Relaxed point defects in ZnIn2GeN4 (I-42m)

Each is one defect in a periodic cell, named by the atoms that it adds and removes. Nearby atoms may have rearranged, and its site needn't be the most stable one. Unless it was free, the lattice is the bulk crystal's, which may come from another functional.

N in place of one Ge atom (Ge7In16N33Zn8, charge +1), loosely relaxed in r2SCAN:
64
Lattice="-9.5482 0 0 0 -9.5482 0 -4.7741 -4.7741 9.3958" pbc="T T T"
Zn -4.778 -9.545 0.002
Ge -7.181 -7.173 0.01
Zn -4.779 -4.773 0.018
Zn -0.004 -4.772 0.001
Ge -2.378 -2.371 0.01
N -1.285 -8.266 1.024
N -8.272 -1.278 1.02
N -6.102 -8.303 1.086
N -8.309 -6.091 1.083
N -3.505 -6.046 1.052
N -6.052 -3.499 1.052
N -1.247 -3.45 1.086
N -3.46 -1.243 1.083
In -4.786 -7.169 2.348
In -7.175 -4.779 2.348
In -2.382 -4.765 2.348
In -4.772 -2.376 2.348
In -7.231 -9.575 2.412
In -2.328 -9.522 2.41
In -9.578 -7.223 2.411
In -9.524 -2.318 2.411
N -5.896 -10.66 3.667
N -3.661 -8.437 3.664
N -10.663 -5.891 3.665
N -5.905 -5.901 3.662
N -8.441 -3.655 3.666
N -3.649 -3.645 3.662
N -10.451 -10.444 3.847
N -8.656 -8.649 3.847
Zn -2.374 -7.178 4.644
Zn -7.182 -2.37 4.642
N -9.558 -9.541 4.695
Ge -4.78 -9.545 4.695
Ge -9.554 -4.772 4.696
Ge -4.779 -4.771 4.695
Zn -11.924 -11.917 4.757
Zn -7.179 -7.174 4.758
N -10.447 -8.652 5.549
N -8.654 -10.445 5.551
N -3.663 -10.657 5.728
N -5.895 -8.437 5.729
N -8.442 -5.889 5.729
N -3.652 -5.9 5.732
N -10.663 -3.655 5.727
N -5.906 -3.645 5.731
In -9.578 -11.868 6.981
In -4.786 -11.925 7.045
In -11.876 -9.576 6.982
In -7.232 -9.521 6.982
In -9.522 -7.224 6.984
In -4.772 -7.17 7.045
In -11.929 -4.78 7.045
In -7.174 -4.765 7.046
N -13.052 -13.049 8.341
N -8.308 -13.002 8.31
N -6.096 -10.791 8.311
N -13.005 -8.306 8.307
N -10.792 -6.092 8.308
N -6.05 -6.047 8.342
N -10.83 -10.826 8.372
N -8.273 -8.27 8.373
Ge -7.181 -11.918 9.381
Ge -11.924 -7.173 9.38
Zn -4.778 -4.772 9.381

N in place of one Ge atom (Ge7In16N33Zn8, charge -1), loosely relaxed in r2SCAN:
64
Lattice="-9.5482 0 0 0 -9.5482 0 -4.7741 -4.7741 9.3958" pbc="T T T"
Zn -9.545 -9.55 0.016
Ge -7.164 -7.179 0.012
Ge -2.38 -7.155 0.01
Zn -9.538 -4.756 0.038
Ge -7.148 -2.414 0.003
N -6.024 -8.326 0.979
N -8.278 -6.044 1.023
N -3.517 -1.31 1.025
N -1.26 -8.273 1.057
N -3.497 -6.04 1.052
N -6.044 -3.519 1.051
N -1.256 -3.416 1.099
N -8.26 -1.277 1.051
In -2.477 -9.497 2.266
In -4.839 -7.153 2.308
In -2.36 -4.766 2.339
In -7.152 -9.534 2.398
In -9.497 -7.228 2.419
In -7.199 -4.778 2.353
In -4.768 -2.421 2.361
In -9.561 -2.241 2.457
N -5.853 -10.696 3.646
N -3.715 -8.428 3.626
N -8.199 -8.273 3.608
N -5.838 -5.819 3.635
N -8.494 -3.648 3.645
N -10.678 -5.905 3.657
N -3.598 -3.637 3.677
N -10.782 -10.428 3.959
N -10.483 -9.157 4.306
Zn -2.491 -7.094 4.607
Zn -7.131 -11.953 4.747
Ge -4.803 -9.553 4.696
Zn -7.082 -7.129 4.668
Ge -9.587 -4.77 4.697
Ge -4.73 -4.76 4.699
Zn -11.986 -11.945 4.845
N -10.772 -8.665 5.534
N -8.451 -5.877 5.722
N -8.289 -10.827 5.788
N -3.742 -10.682 5.779
N -5.854 -8.421 5.756
N -3.646 -5.895 5.75
N -10.677 -3.67 5.766
N -5.856 -3.711 5.754
In -9.538 -7.269 6.893
In -9.488 -11.92 7.028
In -7.176 -9.599 6.978
In -7.178 -4.777 7.049
In -4.843 -11.951 7.099
In -11.96 -9.651 7.068
In -4.762 -7.172 7.06
In -11.921 -4.793 7.074
N -13.022 -8.292 8.345
N -8.277 -8.29 8.314
N -10.794 -6.15 8.283
N -13.053 -13.065 8.356
N -8.258 -13.085 8.403
N -10.807 -10.857 8.365
N -6.031 -10.786 8.423
N -6.042 -6.052 8.353
Zn -9.545 -9.557 9.381
Ge -7.165 -7.169 9.371
Zn -9.558 -4.816 9.351

N in place of one Ge atom (Ge7In16N33Zn8, charge -3), loosely relaxed in r2SCAN:
64
Lattice="-9.5482 0 0 0 -9.5482 0 -4.7741 -4.7741 9.3958" pbc="T T T"
Zn -9.535 -9.558 0.031
Ge -7.171 -7.187 0.006
Ge -2.38 -7.149 0.023
Zn -9.54 -4.752 0.046
Ge -7.142 -2.41 0.011
Ge -2.364 -2.407 0
N -6.007 -8.339 0.941
N -8.301 -6.065 1.018
N -3.527 -1.316 1.008
N -1.269 -8.275 1.068
N -3.501 -6.043 1.068
N -6.053 -3.533 1.061
N -1.217 -3.409 1.128
N -8.25 -1.281 1.066
In -2.519 -9.499 2.265
In -4.88 -7.149 2.304
In -2.347 -4.762 2.34
In -7.119 -9.548 2.39
In -7.222 -4.803 2.355
In -4.768 -2.427 2.356
In -9.513 -7.273 2.47
In -9.549 -2.214 2.532
N -8.025 -8.149 3.526
N -3.76 -8.418 3.615
N -5.817 -5.788 3.642
N -5.841 -10.709 3.664
N -10.683 -5.904 3.669
N -8.47 -3.673 3.666
N -3.595 -3.633 3.68
N -10.871 -10.466 3.853
N -10.49 -9.195 4.233
Zn -2.522 -7.091 4.6
Ge -4.797 -9.556 4.714
Zn -7.036 -7.075 4.728
Ge -9.573 -4.785 4.714
Ge -4.721 -4.741 4.714
Zn -11.987 -11.918 4.819
Zn -7.134 -2.417 4.756
N -10.91 -8.647 5.391
N -8.329 -10.795 5.742
N -3.744 -10.676 5.808
N -5.841 -8.42 5.779
N -8.462 -5.89 5.766
N -3.648 -5.884 5.764
N -10.679 -3.665 5.758
N -5.854 -3.704 5.775
In -9.564 -7.381 6.868
In -9.488 -11.911 7.016
In -7.203 -9.589 6.967
In -4.839 -11.94 7.115
In -11.92 -9.61 7.053
In -4.752 -7.168 7.08
In -11.902 -4.793 7.082
In -7.177 -4.794 7.063
N -8.241 -8.295 8.349
N -10.785 -6.161 8.283
N -13.06 -13.075 8.355
N -8.247 -13.068 8.393
N -10.811 -10.861 8.361
N -6.049 -10.779 8.42
N -13.02 -8.294 8.358
N -6.029 -6.047 8.372
Zn -9.548 -4.831 9.312
Zn -9.541 -9.552 9.371

N in place of one Ge atom (Ge7In16N33Zn8, charge -2, atomic moments summing to 0.7 μB), loosely relaxed in r2SCAN:
64
Lattice="-9.5482 0 0 0 -9.5482 0 -4.7741 -4.7741 9.3958" pbc="T T T"
Zn -9.54 -9.556 0.025
Ge -7.17 -7.181 0.005
Ge -2.378 -7.155 0.02
Ge -7.146 -2.412 0.006
Zn -9.543 -4.75 0.057
N -6.015 -8.33 0.953
N -8.292 -6.065 1.03
N -3.531 -1.312 1.007
N -1.268 -8.28 1.066
N -3.495 -6.038 1.06
N -6.047 -3.525 1.055
N -1.238 -3.401 1.123
N -8.249 -1.276 1.061
In -2.499 -9.51 2.276
In -4.853 -7.152 2.301
In -2.349 -4.765 2.345
In -7.13 -9.53 2.397
In -7.213 -4.789 2.352
In -4.765 -2.424 2.358
In -9.506 -7.267 2.462
In -9.556 -2.206 2.517
N -3.743 -8.423 3.618
N -8.124 -8.237 3.6
N -5.822 -5.799 3.63
N -5.848 -10.705 3.653
N -10.679 -5.905 3.668
N -8.477 -3.66 3.655
N -3.597 -3.636 3.678
N -10.832 -10.444 3.895
N -10.498 -9.168 4.27
Zn -2.501 -7.107 4.617
Ge -4.8 -9.555 4.704
Zn -7.043 -7.098 4.685
Ge -9.575 -4.777 4.705
Ge -4.725 -4.749 4.708
Zn -7.133 -11.957 4.753
Zn -11.981 -11.924 4.82
N -10.845 -8.634 5.485
N -8.45 -5.882 5.741
N -8.32 -10.796 5.754
N -3.748 -10.683 5.791
N -5.843 -8.42 5.771
N -3.649 -5.887 5.757
N -10.676 -3.668 5.76
N -5.857 -3.706 5.766
In -9.542 -7.342 6.854
In -9.49 -11.908 7.014
In -7.183 -9.601 6.969
In -4.839 -11.945 7.107
In -11.952 -9.626 7.054
In -4.753 -7.17 7.071
In -11.908 -4.795 7.073
In -7.178 -4.786 7.056
N -8.257 -8.297 8.326
N -10.786 -6.172 8.265
N -13.055 -13.073 8.353
N -8.253 -13.07 8.392
N -10.813 -10.853 8.359
N -6.039 -10.782 8.425
N -13.026 -8.296 8.36
N -6.037 -6.052 8.361
Zn -9.555 -4.828 9.317
Zn -9.542 -9.555 9.376
Ge -7.156 -7.175 9.382

N in place of one In atom (Ge8In15N33Zn8, charge +2), loosely relaxed in r2SCAN:
64
Lattice="-9.5482 0 0 0 -9.5482 0 -4.7741 -4.7741 9.3958" pbc="T T T"
Zn -4.778 -9.518 0.024
Ge -2.377 -6.994 0.027
Zn -9.498 -4.794 0.041
Ge -7.137 -2.372 0.006
Ge -2.358 -2.389 0.023
N -6.067 -8.252 1.016
N -8.291 -6.067 0.966
N -3.536 -5.998 1.049
N -6.026 -3.493 1.022
N -3.467 -1.234 1.034
N -1.249 -3.513 1.057
N -8.254 -1.285 1.082
N -1.006 -7.962 1.624
In -7.185 -4.859 2.236
In -7.296 -9.389 2.307
In -4.791 -7.165 2.319
In -2.329 -4.83 2.326
In -4.796 -2.362 2.332
In -2.382 -9.588 2.385
In -9.527 -2.411 2.363
N -9.971 -7.445 2.738
N -8.971 -8.179 3.369
N -10.444 -6.315 3.359
N -5.976 -10.579 3.588
N -3.68 -8.45 3.619
N -5.866 -5.862 3.611
N -8.396 -3.726 3.61
N -3.614 -3.681 3.612
N -10.687 -10.708 3.67
Zn -7.157 -2.368 4.638
Ge -4.809 -9.552 4.664
Ge -9.71 -9.521 4.712
Ge -9.381 -4.866 4.672
Ge -4.768 -4.755 4.655
Zn -2.396 -2.433 4.69
Zn -2.528 -7.272 4.775
Zn -7.034 -7.007 4.76
N -8.448 -10.572 5.637
N -10.59 -3.782 5.639
N -3.682 -10.663 5.703
N -5.907 -8.404 5.698
N -3.649 -5.876 5.697
N -5.896 -3.646 5.696
N -10.729 -8.394 5.776
N -8.366 -5.938 5.788
In -9.497 -11.959 6.981
In -4.777 -11.939 7.029
In -7.168 -9.521 7.023
In -11.906 -4.783 7.02
In -11.981 -9.575 7.082
In -9.551 -7.166 7.092
In -4.765 -7.148 7.053
In -7.104 -4.744 7.09
N -13.048 -13.064 8.315
N -10.776 -10.866 8.272
N -6.021 -10.788 8.339
N -8.179 -13.013 8.433
N -8.241 -8.262 8.361
N -13.039 -8.236 8.35
N -10.801 -6.016 8.367
N -6 -6.008 8.412
Zn -14.154 -4.838 9.348
Ge -11.962 -11.898 9.371
Zn -9.571 -9.531 9.363

N in place of one In atom (Ge8In15N33Zn8, charge +4), loosely relaxed in r2SCAN:
64
Lattice="-9.5482 0 0 0 -9.5482 0 -4.7741 -4.7741 9.3958" pbc="T T T"
Zn -9.525 -9.513 0.001
Ge -7.171 -2.395 0.015
Ge -2.41 -2.372 0.013
N -1.282 -8.334 0.909
N -8.298 -5.974 0.899
N -6.073 -8.24 1.019
N -3.509 -6.078 1.017
N -6.053 -3.517 1.049
N -1.277 -3.494 1.039
N -8.31 -1.274 1.04
N -3.529 -1.252 1.05
In -7.127 -9.564 2.221
In -2.461 -4.751 2.221
In -2.378 -9.476 2.304
In -4.79 -7.16 2.323
In -7.2 -4.841 2.305
In -9.565 -2.388 2.345
In -4.794 -2.382 2.366
N -9.566 -7.151 3.334
N -8.838 -8.091 3.455
N -10.292 -6.208 3.478
N -10.728 -10.673 3.618
N -5.968 -10.629 3.641
N -3.714 -8.468 3.62
N -5.866 -5.856 3.618
N -3.617 -3.689 3.638
N -8.399 -3.648 3.62
Zn -7.146 -11.92 4.681
Ge -4.821 -9.555 4.683
Ge -4.766 -4.76 4.678
Zn -2.443 -2.399 4.681
Ge -9.321 -4.62 4.845
Ge -9.814 -9.707 4.851
Zn -2.663 -7.378 4.874
Zn -6.925 -6.945 4.872
N -3.688 -10.657 5.713
N -8.48 -10.631 5.702
N -5.918 -8.416 5.725
N -3.665 -5.9 5.722
N -10.653 -3.692 5.696
N -5.895 -3.662 5.71
N -10.742 -8.412 5.771
N -8.387 -5.906 5.774
In -4.791 -11.934 7.035
In -7.195 -9.522 7.037
In -11.936 -4.797 7.037
In -9.564 -11.942 7.081
In -12.025 -9.585 7.114
In -9.566 -7.158 7.086
In -4.79 -7.158 7.092
In -7.102 -4.739 7.114
N -13.049 -13.065 8.306
N -6.078 -10.804 8.305
N -8.296 -13.058 8.357
N -10.829 -10.819 8.354
N -13.078 -8.268 8.386
N -8.288 -8.268 8.371
N -10.838 -6.048 8.373
N -6.042 -6.049 8.39
Ge -11.981 -11.948 9.359
Ge -7.148 -11.917 9.361
Zn -4.838 -9.57 9.392
Zn -9.569 -9.543 9.385
Zn -9.553 -4.776 9.388

N in place of one In atom (Ge8In15N33Zn8, charge -2), loosely relaxed in r2SCAN:
64
Lattice="-9.5482 0 0 0 -9.5482 0 -4.7741 -4.7741 9.3958" pbc="T T T"
Ge -7.155 -2.401 0.041
Zn -9.458 -0.008 0.004
Zn -4.78 -4.761 0.078
Ge -2.381 -2.373 0.056
Zn -4.759 -0.027 0.053
N -0.896 -7.907 0.926
N -8.623 -6.29 0.942
N -3.464 -6.04 1.041
N -6.069 -8.317 1.06
N -6.113 -3.562 1.113
N -1.271 -3.505 1.065
N -8.257 -1.281 1.074
N -3.428 -1.21 1.113
N -9.856 -6.757 1.413
In -2.172 -9.381 2.332
In -4.769 -7.169 2.332
In -7.341 -4.94 2.335
In -7.235 -9.503 2.434
In -2.211 -4.922 2.401
In -9.548 -2.387 2.381
In -4.749 -2.404 2.366
N -3.615 -8.428 3.627
N -5.914 -5.909 3.62
N -3.626 -3.71 3.628
N -10.654 -10.659 3.678
N -5.87 -10.666 3.661
N -8.461 -8.422 3.71
N -8.447 -3.692 3.671
N -10.699 -5.892 3.885
Ge -9.526 -9.524 4.704
Ge -4.742 -9.54 4.67
Zn -11.889 -7.195 4.729
Zn -7.237 -7.165 4.659
Ge -4.779 -4.794 4.658
Zn -11.921 -2.409 4.677
Zn -7.167 -2.397 4.689
Ge -9.563 -4.794 4.752
N -3.641 -10.661 5.723
N -5.853 -8.41 5.71
N -3.708 -5.909 5.741
N -5.889 -3.673 5.713
N -8.449 -10.696 5.776
N -10.659 -8.484 5.814
N -8.408 -5.869 5.809
N -10.633 -3.605 5.802
In -4.766 -11.945 6.994
In -7.19 -9.481 6.967
In -11.9 -4.837 6.974
In -9.558 -11.915 7.127
In -11.945 -9.58 7.084
In -9.543 -7.167 7.059
In -4.787 -7.153 7.06
In -7.13 -4.764 7.069
N -13.035 -13.122 8.247
N -6.062 -10.763 8.219
N -8.235 -13.053 8.412
N -13.05 -8.275 8.375
N -8.269 -8.265 8.398
N -10.812 -6.065 8.385
N -6.029 -6.026 8.415
N -10.884 -10.84 8.467
Ge -7.14 -11.829 9.318
Zn -4.878 -9.476 9.3
Ge -11.993 -12.069 9.383

N in place of one In atom (Ge8In15N33Zn8, charge +3, atomic moments summing to 0.7 μB), loosely relaxed in r2SCAN:
64
Lattice="-9.5482 0 0 0 -9.5482 0 -4.7741 -4.7741 9.3958" pbc="T T T"
Zn -4.779 -9.53 0.027
Ge -2.385 -6.988 0.031
Ge -7.139 -2.38 0.01
Ge -2.37 -2.39 0.023
N -8.187 -5.922 0.827
N -6.083 -8.257 1.037
N -6.028 -3.509 1.026
N -3.471 -1.233 1.036
N -3.543 -6 1.057
N -1.264 -3.511 1.067
N -8.254 -1.303 1.087
N -0.981 -7.925 1.615
In -7.297 -9.424 2.325
In -4.784 -7.173 2.329
In -7.139 -4.804 2.313
In -2.346 -4.827 2.338
In -4.788 -2.359 2.339
In -2.371 -9.577 2.372
In -9.539 -2.412 2.37
N -9.954 -7.417 2.741
N -8.953 -8.154 3.367
N -10.426 -6.285 3.359
N -5.976 -10.594 3.598
N -3.675 -8.458 3.616
N -5.869 -5.883 3.626
N -8.413 -3.724 3.623
N -3.624 -3.684 3.621
N -10.685 -10.695 3.664
Ge -4.807 -9.559 4.663
Ge -9.707 -9.519 4.713
Ge -9.392 -4.875 4.685
Ge -4.772 -4.759 4.666
Zn -7.163 -2.371 4.655
Zn -2.398 -2.43 4.687
Zn -2.538 -7.277 4.777
Zn -7.047 -7.025 4.777
N -8.455 -10.573 5.646
N -10.599 -3.78 5.642
N -3.682 -10.671 5.701
N -5.906 -8.416 5.698
N -3.656 -5.886 5.702
N -5.903 -3.655 5.702
N -10.726 -8.387 5.768
N -8.371 -5.939 5.798
In -9.494 -11.967 6.975
In -4.786 -11.94 7.019
In -7.173 -9.521 7.022
In -4.775 -7.157 7.048
In -11.907 -4.801 7.011
In -11.979 -9.572 7.054
In -9.553 -7.168 7.096
In -7.111 -4.747 7.1
N -13.06 -13.076 8.315
N -10.784 -10.858 8.276
N -6.021 -10.789 8.343
N -8.189 -13.011 8.441
N -13.038 -8.255 8.351
N -8.247 -8.268 8.365
N -10.811 -6.024 8.372
N -6.004 -6.019 8.411
Ge -11.905 -11.969 9.307
Zn -14.145 -4.88 9.333
Zn -9.557 -9.531 9.369
Zn -4.788 -9.5 9.381

N in place of one In atom (Ge8In15N33Zn8, charge +1, atomic moments summing to 0.8 μB), loosely relaxed in r2SCAN:
64
Lattice="-9.5482 0 0 0 -9.5482 0 -4.7741 -4.7741 9.3958" pbc="T T T"
Zn -4.759 -9.515 0.029
Zn -9.495 -4.785 0.03
Ge -7.14 -2.366 0.005
Ge -2.358 -2.38 0.028
Ge -2.301 -7.03 0.097
N -6.057 -8.249 1.012
N -8.278 -6.051 0.954
N -6.026 -3.49 1.022
N -3.511 -6.005 1.056
N -1.248 -3.51 1.056
N -8.257 -1.276 1.079
N -3.462 -1.234 1.05
N -1.052 -7.986 1.588
In -7.185 -4.854 2.242
In -7.297 -9.376 2.311
In -4.78 -7.162 2.324
In -2.312 -4.833 2.344
In -4.792 -2.355 2.338
In -2.373 -9.548 2.391
In -9.531 -2.403 2.365
N -9.885 -7.373 2.672
N -8.928 -8.169 3.366
N -10.508 -6.31 3.432
N -5.987 -10.585 3.593
N -3.7 -8.452 3.641
N -5.877 -5.869 3.614
N -8.411 -3.733 3.61
N -3.622 -3.684 3.616
N -10.697 -10.714 3.674
Ge -9.431 -4.907 4.628
Zn -7.178 -2.38 4.64
Ge -9.698 -9.509 4.685
Ge -4.825 -9.549 4.671
Zn -2.464 -7.24 4.714
Zn -7.107 -7.051 4.7
Ge -4.774 -4.764 4.659
Zn -2.396 -2.431 4.697
N -8.453 -10.579 5.643
N -10.593 -3.789 5.639
N -3.697 -10.663 5.711
N -5.936 -8.406 5.701
N -3.651 -5.883 5.694
N -5.899 -3.65 5.698
N -10.722 -8.411 5.781
N -8.386 -5.938 5.774
In -9.484 -11.975 6.989
In -4.783 -11.942 7.034
In -7.176 -9.537 7.038
In -4.774 -7.148 7.035
In -11.91 -4.79 7.017
In -11.973 -9.577 7.074
In -9.554 -7.172 7.085
In -7.12 -4.756 7.078
N -13.041 -13.064 8.314
N -10.768 -10.869 8.272
N -13.037 -8.23 8.34
N -6.015 -10.788 8.351
N -8.242 -8.256 8.368
N -10.796 -6.014 8.368
N -6.001 -6.004 8.41
N -8.146 -13.011 8.453
Ge -11.953 -11.9 9.368
Zn -9.552 -9.543 9.375
Zn -14.181 -4.802 9.376

N in place of one In atom (Ge8In15N33Zn8, charge -1, atomic moments summing to 0.7 μB), loosely relaxed in r2SCAN:
64
Lattice="-9.5482 0 0 0 -9.5482 0 -4.7741 -4.7741 9.3958" pbc="T T T"
Ge -7.161 -2.401 0.035
Ge -2.376 -2.373 0.048
Zn -4.762 -0.025 0.043
Zn -4.776 -4.765 0.073
N -0.906 -7.949 0.956
N -8.594 -6.326 0.993
N -6.065 -8.323 1.056
N -3.461 -6.039 1.05
N -6.113 -3.563 1.104
N -1.275 -3.505 1.069
N -8.254 -1.283 1.073
N -3.421 -1.202 1.104
N -9.849 -6.782 1.436
In -2.192 -9.382 2.338
In -4.773 -7.167 2.328
In -7.344 -4.917 2.336
In -7.238 -9.497 2.434
In -2.228 -4.904 2.416
In -9.547 -2.389 2.376
In -4.753 -2.396 2.362
N -3.616 -8.419 3.624
N -5.926 -5.907 3.608
N -3.636 -3.7 3.63
N -5.872 -10.66 3.655
N -10.646 -10.642 3.66
N -8.461 -8.408 3.709
N -8.452 -3.689 3.67
N -10.684 -5.903 3.863
Ge -9.52 -9.515 4.704
Ge -4.743 -9.538 4.667
Zn -11.885 -7.189 4.728
Zn -7.238 -7.161 4.667
Ge -9.567 -4.794 4.75
Ge -4.792 -4.788 4.651
Zn -11.922 -2.396 4.677
Zn -7.169 -2.391 4.69
N -3.641 -10.656 5.72
N -5.853 -8.413 5.711
N -3.714 -5.906 5.727
N -5.896 -3.671 5.709
N -8.451 -10.694 5.776
N -10.66 -8.484 5.813
N -8.41 -5.863 5.812
N -10.636 -3.601 5.796
In -4.767 -11.944 6.986
In -7.184 -9.49 6.974
In -11.904 -4.836 6.963
In -9.557 -11.916 7.129
In -11.943 -9.582 7.084
In -9.541 -7.168 7.056
In -4.783 -7.153 7.056
In -7.128 -4.764 7.072
N -13.039 -13.122 8.242
N -6.052 -10.771 8.238
N -8.226 -13.048 8.418
N -13.055 -8.283 8.378
N -8.266 -8.266 8.395
N -10.817 -6.067 8.38
N -6.022 -6.025 8.414
N -10.89 -10.845 8.473
Ge -7.135 -11.83 9.333
Zn -4.873 -9.484 9.314
Ge -11.991 -12.084 9.378
Zn -14.218 -4.79 9.387

Zn in place of one N atom (Ge8In16N31Zn9, charge +1), loosely relaxed in r2SCAN:
64
Lattice="-9.5482 0 0 0 -9.5482 0 -4.7741 -4.7741 9.3958" pbc="T T T"
Zn -4.786 -4.771 0.02
Ge -2.398 -2.385 0.036
Zn -4.803 -9.551 0.084
Ge -7.17 -2.337 0.058
N -8.23 -5.89 0.843
N -1.324 -8.301 0.984
N -3.512 -6.055 1.026
N -1.279 -3.518 1.042
N -6.105 -8.254 1.071
N -6.044 -3.465 1.051
N -3.499 -1.272 1.077
N -8.304 -1.229 1.101
In -9.452 -7.134 1.982
In -4.762 -7.18 2.319
In -7.165 -4.772 2.308
In -2.39 -4.803 2.342
In -9.559 -2.416 2.343
In -2.361 -9.553 2.376
In -4.817 -2.334 2.374
In -7.351 -9.378 2.459
N -10.585 -5.975 3.631
N -5.814 -5.816 3.598
N -8.42 -3.675 3.649
N -3.65 -3.635 3.636
N -10.711 -10.762 3.693
N -5.977 -10.583 3.659
N -3.674 -8.444 3.659
Zn -9.139 -7.487 4.42
Ge -9.487 -9.82 4.746
Ge -4.792 -9.547 4.697
Zn -2.458 -7.175 4.693
Ge -9.564 -4.734 4.667
Ge -4.731 -4.729 4.688
Zn -7.134 -2.423 4.702
Zn -2.439 -2.414 4.726
Zn -6.768 -6.944 4.848
N -10.594 -8.444 5.72
N -8.473 -5.972 5.703
N -3.662 -5.883 5.723
N -10.688 -3.7 5.731
N -5.884 -3.685 5.746
N -3.686 -10.648 5.752
N -5.888 -8.428 5.769
N -8.393 -10.841 5.851
In -9.578 -12.035 7.101
In -4.795 -11.929 7.062
In -7.2 -9.554 7.054
In -11.943 -9.536 7.055
In -4.75 -7.137 7.082
In -11.957 -4.784 7.06
In -7.161 -4.782 7.07
In -9.592 -7.176 7.207
N -10.791 -10.81 8.321
N -6.075 -10.823 8.348
N -8.308 -13.128 8.388
N -13.053 -13.041 8.35
N -8.268 -8.286 8.393
N -13.011 -8.206 8.351
N -6.062 -6.064 8.362
N -10.842 -6 8.408
Ge -11.917 -11.906 9.348
Zn -4.811 -9.474 9.314
Ge -7.204 -11.946 9.363
Zn -4.783 -4.788 9.38

Zn in place of one N atom (Ge8In16N31Zn9, charge +3), loosely relaxed in r2SCAN:
64
Lattice="-9.5482 0 0 0 -9.5482 0 -4.7741 -4.7741 9.3958" pbc="T T T"
Zn -4.775 -4.777 0.025
Ge -2.382 -2.397 0.031
Zn -4.796 -9.55 0.064
Ge -7.164 -2.347 0.056
N -8.219 -5.955 0.927
N -1.326 -8.324 0.965
N -3.501 -6.066 1.029
N -6.039 -3.477 1.045
N -1.269 -3.528 1.049
N -3.504 -1.28 1.047
N -6.087 -8.256 1.071
N -8.295 -1.229 1.094
In -9.576 -7.086 1.968
In -2.407 -9.548 2.336
In -4.761 -7.168 2.328
In -7.144 -4.756 2.328
In -2.398 -4.796 2.335
In -9.546 -2.42 2.326
In -7.234 -9.46 2.409
In -4.794 -2.356 2.357
N -10.728 -10.741 3.637
N -5.826 -5.83 3.613
N -3.643 -3.653 3.639
N -5.932 -10.61 3.667
N -3.666 -8.442 3.655
N -10.562 -5.978 3.653
N -8.413 -3.658 3.653
Zn -9.24 -7.437 4.473
Ge -4.77 -9.547 4.701
Zn -2.503 -7.159 4.687
Ge -9.54 -4.708 4.684
Ge -4.743 -4.733 4.696
Zn -7.127 -2.411 4.685
Zn -2.448 -2.426 4.72
Ge -9.696 -9.832 4.822
Zn -6.787 -6.972 4.85
N -3.654 -10.646 5.749
N -10.598 -8.417 5.733
N -8.472 -5.969 5.714
N -3.663 -5.878 5.735
N -10.673 -3.673 5.727
N -5.891 -3.672 5.741
N -8.416 -10.73 5.758
N -5.869 -8.435 5.765
In -9.56 -11.999 7.08
In -4.782 -11.933 7.052
In -11.967 -9.548 7.099
In -7.173 -9.54 7.053
In -4.743 -7.143 7.086
In -11.951 -4.772 7.053
In -7.138 -4.788 7.071
In -9.559 -7.149 7.257
N -10.786 -10.814 8.331
N -6.067 -10.828 8.339
N -8.307 -13.108 8.355
N -13.049 -13.04 8.354
N -8.254 -8.305 8.396
N -13.022 -8.227 8.375
N -6.051 -6.072 8.365
N -10.854 -5.997 8.405
Ge -7.203 -11.941 9.348
Zn -4.802 -9.502 9.337
Ge -11.909 -11.926 9.352
Zn -4.768 -4.799 9.366

Zn in place of one N atom (Ge8In16N31Zn9, charge +5), loosely relaxed in r2SCAN:
64
Lattice="-9.5482 0 0 0 -9.5482 0 -4.7741 -4.7741 9.3958" pbc="T T T"
Zn -4.747 -9.553 0.028
Zn -4.773 -4.785 0.025
Ge -7.172 -2.394 0.02
Ge -2.363 -2.393 0.032
N -1.321 -8.325 0.978
N -6.04 -8.224 1.032
N -3.499 -6.069 1.028
N -8.192 -5.955 0.964
N -6.036 -3.481 1.037
N -8.312 -1.266 1.04
N -3.492 -1.28 1.046
N -1.254 -3.524 1.055
In -9.683 -6.951 1.91
In -6.993 -9.668 2.171
In -2.418 -9.537 2.341
In -4.764 -7.147 2.342
In -2.429 -4.768 2.31
In -9.537 -2.415 2.329
In -4.75 -2.4 2.346
In -7.126 -4.737 2.352
N -10.709 -10.718 3.628
N -3.681 -8.446 3.647
N -5.83 -5.83 3.634
N -5.915 -10.653 3.669
N -10.585 -5.959 3.663
N -3.625 -3.66 3.657
N -8.405 -3.637 3.653
Zn -9.43 -7.323 4.586
Ge -4.78 -9.545 4.693
Zn -2.586 -7.155 4.689
Ge -9.532 -4.656 4.686
Ge -4.743 -4.734 4.706
Zn -7.117 -2.418 4.693
Zn -2.462 -2.427 4.727
Ge -9.758 -9.906 4.912
Zn -6.805 -6.93 4.893
N -3.66 -10.65 5.73
N -10.594 -8.44 5.745
N -5.9 -8.44 5.739
N -8.481 -5.962 5.704
N -10.678 -3.651 5.734
N -5.886 -3.667 5.74
N -8.394 -10.727 5.763
N -3.665 -5.873 5.752
In -9.563 -12.004 7.106
In -4.78 -11.939 7.052
In -12.004 -9.581 7.107
In -7.154 -9.545 7.073
In -4.761 -7.15 7.075
In -11.953 -4.768 7.062
In -7.112 -4.78 7.073
In -9.541 -7.153 7.313
N -8.283 -13.108 8.342
N -10.786 -10.804 8.333
N -13.051 -13.037 8.361
N -6.044 -10.83 8.361
N -13.046 -8.257 8.354
N -8.234 -8.317 8.415
N -6.042 -6.069 8.365
N -10.861 -5.998 8.413
Ge -11.912 -11.923 9.343
Ge -7.207 -11.939 9.341
Zn -4.797 -9.491 9.343
Zn -4.771 -4.792 9.364
